Relaxed structures: P63/mmc La(0001) on R-3 NiTiO3(0001)

7 cells of La(0001) on 4 of NiTiO3(0001), with [41-50] along [2-1-10]; the film is strained by +1.1% and +1.1% in the plane and −1.1% along its normal. The learned potential PET-MAD placed the film on the substrate, for up to three pairs of terminations. DFT then relaxed up to 6 Å on each side of the interface, with the rest of the substrate held and the rest of the film rigid, and the same atoms of each slab alone.

The strained slab of P63/mmc La(0001) alone (La28), relaxed in r2SCAN+rVV10:
28
Lattice="10.0368 0 0 5.0184 8.6921 0 0 0 21.6" pbc="T T F"
La 6.174 0.032 6.501
La 2.59 1.274 6.501
La 9.042 2.515 6.501
La 5.457 3.757 6.501
La 11.91 4.999 6.501
La 8.325 6.241 6.501
La 4.74 7.482 6.501
La 8.464 0.483 9.291
La 4.88 1.725 9.291
La 11.332 2.967 9.291
La 7.747 4.209 9.291
La 4.163 5.45 9.291
La 10.615 6.692 9.291
La 7.03 7.934 9.291
La 6.202 0.066 12.338
La 2.617 1.308 12.338
La 9.069 2.55 12.338
La 5.485 3.791 12.338
La 11.937 5.033 12.338
La 8.352 6.275 12.338
La 4.768 7.516 12.338
La 10.504 0.897 15.08
La 6.919 2.139 15.08
La 3.335 3.381 15.08
La 9.787 4.623 15.08
La 6.202 5.864 15.08
La 12.655 7.106 15.08
La 9.07 8.348 15.08
